Relaxed structures: Fd-3m YNi2(111) on Fm-3m PtSn2(111)

3 cells of YNi2(111) on 4 of PtSn2(111), with [11-2] along [10-1]; the film is strained by +5.0% and +5.0% in the plane and −3.4% along its normal. The learned potential PET-MAD placed the film on the substrate, for up to three pairs of terminations. DFT then relaxed up to 6 Å on each side of the interface, with the rest of the substrate held and the rest of the film rigid, and the same atoms of each slab alone.

The interface (36 Ni, 16 Pt, 32 Sn and 18 Y atoms), relaxed in r2SCAN+rVV10:
102
Lattice="9.1287 0 0 -4.5643 7.9057 0 0 0 40.32" pbc="T T F"
Sn -0.001 2.623 7.281
Sn 4.564 2.623 7.281
Sn -2.283 6.576 7.281
Sn 2.281 6.576 7.281
Pt 2.283 3.944 8.384
Pt 6.847 3.944 8.384
Pt 0 7.897 8.384
Pt 4.565 7.897 8.384
Sn 2.284 1.31 9.163
Sn 6.848 1.31 9.163
Sn 0.002 5.263 9.163
Sn 4.566 5.263 9.163
Sn 2.282 3.952 11.091
Sn 6.846 3.952 11.091
Sn -0.001 7.904 11.091
Sn 4.564 7.904 11.091
Pt 2.282 1.318 12.007
Pt 6.846 1.318 12.007
Pt 0 5.27 12.007
Pt 4.564 5.27 12.007
Sn 0 2.635 12.939
Sn 4.564 2.635 12.939
Sn -2.282 6.588 12.939
Sn 2.282 6.588 12.939
Sn 2.282 1.318 14.802
Sn 6.846 1.318 14.802
Sn 0 5.27 14.802
Sn 4.564 5.27 14.802
Pt -0.016 2.631 15.648
Pt 4.59 2.657 15.702
Pt -2.285 6.56 15.705
Pt 2.289 6.594 15.68
Sn 2.236 3.904 16.58
Sn 4.552 0.046 16.671
Sn 0.024 0.079 16.711
Sn -2.218 3.889 16.787
Sn 2.294 6.759 18.425
Sn -2.271 6.702 18.483
Sn 4.51 2.635 18.636
Pt 2.177 4.101 19.192
Sn 0.08 2.39 19.328
Pt 4.59 0.067 19.437
Pt 6.719 4.091 19.458
Pt 4.609 7.681 19.506
Sn -0.021 5.371 20.06
Sn 4.306 5.171 20.388
Y 7.079 0.275 21.418
Sn 3.865 1.397 21.707
Ni 0.481 1.413 21.817
Sn -1.391 3.38 21.914
Y -2.651 6.742 21.867
Ni 0.27 6.822 22.026
Ni 5.224 3.593 22.055
Y 1.947 3.978 22.162
Ni 2.02 1.3 23.738
Ni 4.223 5.375 23.711
Ni 4.322 7.884 23.746
Ni -0.283 5.301 23.779
Ni 2.011 6.582 23.769
Ni 4.201 0.057 23.931
Ni -0.079 2.656 23.884
Ni 4.128 2.735 23.931
Ni 6.518 4.243 23.95
Y 6.538 1.452 24.779
Y -2.562 6.661 25.208
Y 1.992 3.991 25.315
Ni 3.514 6.643 25.71
Ni 3.465 1.375 25.816
Ni -1.015 4.009 25.78
Y 0.383 1.325 26.191
Y 5.047 3.999 26.218
Y 0.523 6.713 26.179
Ni 2.747 0.058 27.709
Ni 7.316 0.056 27.706
Ni 5.031 1.378 27.702
Ni 2.752 2.692 27.706
Ni 7.312 2.693 27.709
Ni 0.467 4.013 27.702
Ni -1.812 5.327 27.706
Ni 2.747 5.328 27.709
Ni 5.031 6.648 27.702
Y 0.468 1.376 29.247
Y 5.032 4.012 29.247
Y 0.468 6.647 29.247
Ni 6.555 1.377 29.682
Ni 1.99 4.012 29.682
Ni -2.574 6.647 29.682
Y 3.513 1.376 30.063
Y -1.051 4.011 30.063
Y 3.513 6.647 30.063
Ni 1.24 0.055 31.622
Ni 5.802 0.059 31.622
Ni 8.07 1.37 31.621
Ni 1.238 2.694 31.622
Ni 5.805 2.69 31.622
Ni 3.506 4.005 31.621
Ni 1.24 5.325 31.622
Ni 5.802 5.33 31.622
Ni -1.058 6.64 31.621
Y 3.539 1.366 33.061
Y -1.025 4.001 33.061
Y 3.539 6.636 33.061

The strained slab of Fd-3m YNi2(111) alone (36 Ni and 18 Y atoms), relaxed in r2SCAN+rVV10:
54
Lattice="9.1287 0 0 -4.5643 7.9057 0 0 0 25.6" pbc="T T F"
Y 3.481 6.718 6.98
Ni 4.907 4.243 7.58
Y 1.776 3.747 7.723
Y -2.223 6.691 7.716
Ni 0.82 6.929 7.85
Ni 0.045 1.237 7.869
Y 6.419 1.603 8.381
Ni 3.897 2.697 9.235
Ni -2.393 4.337 9.235
Ni 3.972 0.269 9.268
Ni -0.324 3.082 9.261
Ni 1.833 1.351 9.384
Ni -0.203 5.475 9.382
Ni 2.308 6.259 9.374
Ni 4.462 7.496 9.372
Ni 4.379 5.148 9.511
Y 1.974 3.967 10.972
Y -2.518 6.647 10.971
Ni 3.365 1.394 11.314
Ni -0.983 4.155 11.317
Ni 3.621 6.465 11.384
Y -0.174 1.368 11.452
Y 5.339 3.487 11.515
Y 0.807 7.199 11.458
Ni 2.761 0.057 13.274
Ni 7.33 0.056 13.27
Ni 5.045 1.378 13.266
Ni 2.765 2.691 13.27
Ni 7.325 2.693 13.274
Ni 0.48 4.013 13.266
Ni -1.799 5.327 13.27
Ni 2.761 5.328 13.274
Ni 5.045 6.648 13.266
Y 0.481 1.376 14.812
Y 5.045 4.011 14.812
Y 0.481 6.647 14.812
Ni 6.568 1.376 15.247
Ni 2.004 4.011 15.247
Ni -2.561 6.647 15.247
Y 3.526 1.376 15.628
Y -1.038 4.011 15.628
Y 3.526 6.646 15.628
Ni 1.254 0.055 17.186
Ni 5.815 0.059 17.187
Ni 8.083 1.369 17.186
Ni 1.251 2.694 17.187
Ni 5.818 2.69 17.186
Ni 3.519 4.005 17.186
Ni 1.254 5.325 17.186
Ni 5.815 5.329 17.187
Ni -1.045 6.64 17.186
Y 3.552 1.365 18.625
Y -1.012 4.001 18.625
Y 3.552 6.636 18.625

The interface (36 Ni, 16 Pt, 32 Sn and 18 Y atoms), relaxed in r2SCAN+rVV10:
102
Lattice="9.1287 0 0 -4.5643 7.9057 0 0 0 38.4" pbc="T T F"
Sn -0.001 2.623 6.724
Sn 4.564 2.623 6.724
Sn -2.283 6.576 6.724
Sn 2.281 6.576 6.724
Pt 2.283 3.944 7.827
Pt 6.847 3.944 7.827
Pt 0 7.897 7.827
Pt 4.565 7.897 7.827
Sn 2.284 1.31 8.606
Sn 6.848 1.31 8.606
Sn 0.002 5.263 8.606
Sn 4.566 5.263 8.606
Sn 2.282 3.952 10.533
Sn 6.846 3.952 10.533
Sn -0.001 7.904 10.533
Sn 4.564 7.904 10.533
Pt 2.282 1.318 11.45
Pt 6.846 1.318 11.45
Pt 0 5.27 11.45
Pt 4.564 5.27 11.45
Sn 0 2.635 12.381
Sn 4.564 2.635 12.381
Sn -2.282 6.588 12.381
Sn 2.282 6.588 12.381
Sn 2.282 1.318 14.245
Sn 6.846 1.318 14.245
Sn 0 5.27 14.245
Sn 4.564 5.27 14.245
Pt 4.55 2.661 15.138
Pt 2.29 6.577 15.142
Pt 0.004 2.633 15.169
Pt -2.308 6.589 15.159
Sn 4.567 0.014 16.044
Sn 9.098 0.008 16.143
Sn -2.262 3.952 16.122
Sn 2.246 3.95 16.17
Sn 4.609 2.639 17.907
Sn -2.285 6.632 17.933
Sn 2.306 6.56 17.934
Sn 0.024 2.534 18.002
Pt 4.682 0.133 18.772
Pt -2.151 3.937 18.905
Pt 2.183 3.881 19.008
Pt 4.555 7.78 19.003
Sn 4.612 4.989 19.688
Sn -0.194 5.576 19.802
Sn 2.312 1.207 19.881
Sn 6.903 1.398 19.992
Y 2.392 6.169 21.233
Y 0.358 3.196 21.45
Y 4.643 0.38 21.891
Y -2.749 6.031 21.874
Ni 6.608 3.07 22.024
Ni 2.029 0.932 22.319
Y 3.721 3.439 22.431
Ni -0.004 5.672 22.437
Y 8.269 0.669 22.713
Ni -0.953 3.344 23.949
Ni 1.483 4.561 23.905
Ni 3.747 5.96 23.911
Ni 5.883 2.006 24.05
Ni 5.858 4.549 24.03
Ni 1.48 7.267 23.983
Ni 1.279 2.11 24.136
Ni 3.544 0.889 24.21
Ni -3.3 7.397 24.154
Y -0.914 6.032 25.052
Y 3.652 3.352 25.597
Y 8.181 0.754 25.705
Ni 5.193 0.706 26.018
Ni 0.579 3.426 26.006
Ni 5.155 5.962 26.005
Y 6.743 3.471 26.418
Y 2.049 5.967 26.37
Y 2.143 0.653 26.495
Ni 6.65 0.73 27.964
Ni 4.417 2.021 27.965
Ni -0.15 2.071 27.966
Ni 2.086 3.365 27.964
Ni -0.148 4.656 27.965
Ni 4.415 4.706 27.966
Ni -2.478 6 27.964
Ni -0.15 7.341 27.966
Ni 4.417 7.291 27.965
Y 2.121 0.728 29.46
Y 6.685 3.363 29.46
Y 2.121 5.998 29.46
Ni 8.204 0.728 29.86
Ni 3.64 3.363 29.86
Ni -0.925 5.999 29.86
Y 5.163 0.727 30.783
Y 0.598 3.362 30.783
Y 5.163 5.997 30.783
Ni 0.616 0.725 31.706
Ni 2.869 2.027 31.706
Ni 7.435 2.059 31.708
Ni 5.18 3.36 31.706
Ni -1.696 4.662 31.706
Ni 2.87 4.694 31.708
Ni 0.616 5.995 31.706
Ni -1.694 7.33 31.708
Ni 2.869 7.297 31.706

The strained slab of Fd-3m YNi2(111) alone (36 Ni and 18 Y atoms), relaxed in r2SCAN+rVV10:
54
Lattice="9.1287 0 0 -4.5643 7.9057 0 0 0 24" pbc="T T F"
Y 0.527 3.085 6.767
Y 4.311 0.043 7.101
Y 2.16 5.86 7.23
Y -3.134 6.05 7.168
Ni 6.858 3.393 7.635
Ni 1.919 0.851 7.652
Y 3.918 3.211 7.915
Ni -0.52 5.212 7.865
Y 7.991 0.796 8.035
Ni 5.883 2.038 9.448
Ni 1.389 4.494 9.361
Ni 3.76 5.988 9.369
Ni 1.348 7.412 9.386
Ni 3.637 0.876 9.502
Ni 1.314 2.069 9.523
Ni -0.803 3.286 9.453
Ni 5.883 4.657 9.489
Ni -3.319 7.394 9.519
Y -0.946 6.059 10.419
Y 3.638 3.398 11.024
Y 8.198 0.717 11.084
Ni 5.162 0.735 11.434
Ni 5.167 5.998 11.442
Ni 0.599 3.367 11.453
Y 6.75 3.454 11.817
Y 1.996 5.986 11.755
Y 2.163 0.664 11.865
Ni 6.65 0.734 13.372
Ni 4.417 2.025 13.373
Ni -0.15 2.075 13.374
Ni 2.086 3.369 13.372
Ni -0.148 4.66 13.373
Ni 4.415 4.711 13.374
Ni -2.478 6.005 13.372
Ni -0.15 7.346 13.374
Ni 4.417 7.295 13.373
Y 2.121 0.732 14.868
Y 6.685 3.367 14.868
Y 2.121 6.002 14.868
Ni 8.204 0.733 15.268
Ni 3.64 3.368 15.268
Ni -0.925 6.003 15.268
Y 5.163 0.731 16.191
Y 0.598 3.366 16.191
Y 5.163 6.001 16.191
Ni 0.616 0.729 17.114
Ni 2.869 2.031 17.114
Ni 7.435 2.063 17.116
Ni 5.18 3.364 17.114
Ni -1.696 4.666 17.114
Ni 2.87 4.699 17.116
Ni 0.616 6 17.114
Ni -1.694 7.334 17.116
Ni 2.869 7.302 17.114

The interface (36 Ni, 16 Pt, 32 Sn and 18 Y atoms), relaxed in r2SCAN+rVV10:
102
Lattice="9.1287 0 0 -4.5643 7.9057 0 0 0 40.32" pbc="T T F"
Sn -0.001 2.623 7.348
Sn 4.564 2.623 7.348
Sn -2.283 6.576 7.348
Sn 2.281 6.576 7.348
Pt 2.283 3.944 8.451
Pt 6.847 3.944 8.451
Pt 0 7.897 8.451
Pt 4.565 7.897 8.451
Sn 2.284 1.31 9.231
Sn 6.848 1.31 9.231
Sn 0.002 5.263 9.231
Sn 4.566 5.263 9.231
Sn 2.282 3.952 11.158
Sn 6.846 3.952 11.158
Sn -0.001 7.904 11.158
Sn 4.564 7.904 11.158
Pt 2.282 1.318 12.074
Pt 6.846 1.318 12.074
Pt 0 5.27 12.074
Pt 4.564 5.27 12.074
Sn 0 2.635 13.006
Sn 4.564 2.635 13.006
Sn -2.282 6.588 13.006
Sn 2.282 6.588 13.006
Sn 2.282 1.318 14.869
Sn 6.846 1.318 14.869
Sn 0 5.27 14.869
Sn 4.564 5.27 14.869
Pt 4.614 2.636 15.742
Pt 0.003 2.663 15.717
Pt -2.312 6.552 15.745
Pt 2.284 6.587 15.786
Sn -0.008 0.031 16.68
Sn 2.324 3.949 16.695
Sn -0.019 7.878 16.687
Sn -2.264 3.946 16.759
Sn 4.916 2.622 18.76
Sn -0.181 2.984 18.773
Sn -2.49 6.308 18.764
Sn 2.273 6.609 18.85
Pt 0.045 0.215 19.296
Pt 2.379 3.849 19.322
Pt -0.207 7.898 19.309
Sn 2.271 1.346 20.594
Pt 6.83 3.957 20.764
Sn 8.188 1.534 21.425
Sn 4.058 3.982 21.42
Sn -0.884 6.338 21.407
Y 5.123 6.728 21.742
Y 5.282 1.086 21.769
Y 0.951 4.036 21.79
Ni 2.927 0.042 23.332
Ni 0.842 1.386 23.333
Ni 3.047 2.519 23.329
Ni 3.027 5.361 23.414
Ni 0.829 6.557 23.411
Ni 2.959 7.854 23.409
Ni -1.545 2.765 23.506
Ni 5.428 3.935 23.503
Ni -1.613 5.209 23.513
Y 5.336 1.364 24.912
Y 0.726 3.969 24.928
Y -3.792 6.581 24.904
Ni 2.277 1.331 25.356
Ni 2.27 6.601 25.381
Ni 6.839 3.963 25.457
Y -0.744 1.309 25.778
Y 3.773 3.952 25.777
Y -0.766 6.637 25.782
Ni 1.516 0.014 27.34
Ni 6.085 0.013 27.336
Ni 3.8 1.334 27.332
Ni 1.52 2.648 27.336
Ni 6.08 2.649 27.34
Ni -0.765 3.969 27.332
Ni -3.044 5.283 27.336
Ni 1.516 5.284 27.34
Ni 3.8 6.604 27.332
Y -0.762 1.33 28.895
Y 3.802 3.965 28.895
Y -0.762 6.601 28.895
Ni 5.322 1.33 29.283
Ni 0.758 3.965 29.283
Ni -3.807 6.601 29.283
Y 2.28 1.33 29.757
Y -2.284 3.965 29.757
Y 2.28 6.6 29.757
Ni 4.588 0.059 31.255
Ni 6.79 1.331 31.255
Ni 4.59 2.603 31.255
Ni 0.024 2.695 31.255
Ni 2.226 3.967 31.255
Ni 0.026 5.238 31.255
Ni 4.588 5.33 31.255
Ni -2.338 6.602 31.255
Ni -4.538 7.874 31.255
Y 2.29 1.33 32.868
Y -2.274 3.966 32.868
Y 2.29 6.601 32.868
Ni -0.757 1.335 32.99
Ni 3.807 3.97 32.99
Ni -0.757 6.606 32.99

The strained slab of Fd-3m YNi2(111) alone (36 Ni and 18 Y atoms), relaxed in r2SCAN+rVV10:
54
Lattice="9.1287 0 0 -4.5643 7.9057 0 0 0 25.6" pbc="T T F"
Y 1.559 3.857 7.238
Y -4.114 7.319 7.24
Y 4.847 0.667 7.25
Ni 7.518 0.012 8.812
Ni 0.809 1.449 8.819
Ni 3.123 2.535 8.82
Ni 3.095 5.357 8.814
Ni 0.807 6.506 8.814
Ni -1.662 7.901 8.819
Ni -1.48 2.628 8.885
Ni 5.285 3.965 8.885
Ni -1.524 5.322 8.876
Y 0.674 3.99 10.249
Y 5.395 1.407 10.253
Y 5.352 6.518 10.256
Ni 2.282 1.328 10.783
Ni -2.282 3.968 10.767
Ni 2.28 6.601 10.77
Y -0.728 1.301 11.201
Y 3.759 3.951 11.201
Y -0.75 6.647 11.197
Ni 1.52 0.013 12.72
Ni 6.089 0.012 12.716
Ni 3.804 1.334 12.712
Ni 1.525 2.648 12.716
Ni 6.085 2.649 12.72
Ni -0.76 3.969 12.712
Ni -3.04 5.283 12.716
Ni 1.52 5.284 12.72
Ni 3.804 6.604 12.712
Y -0.758 1.33 14.275
Y 3.806 3.965 14.275
Y -0.758 6.6 14.275
Ni 5.326 1.33 14.663
Ni 0.762 3.965 14.663
Ni -3.803 6.6 14.663
Y 2.284 1.329 15.137
Y -2.28 3.965 15.137
Y 2.284 6.6 15.137
Ni 4.593 0.059 16.635
Ni 6.795 1.331 16.635
Ni 4.594 2.603 16.635
Ni 0.028 2.694 16.635
Ni 2.23 3.966 16.635
Ni 0.03 5.238 16.635
Ni 4.593 5.33 16.635
Ni -2.334 6.601 16.635
Ni -4.534 7.873 16.635
Y 2.294 1.33 18.248
Y -2.27 3.965 18.248
Y 2.294 6.601 18.248
Ni -0.753 1.335 18.37
Ni 3.811 3.97 18.37
Ni -0.753 6.605 18.37
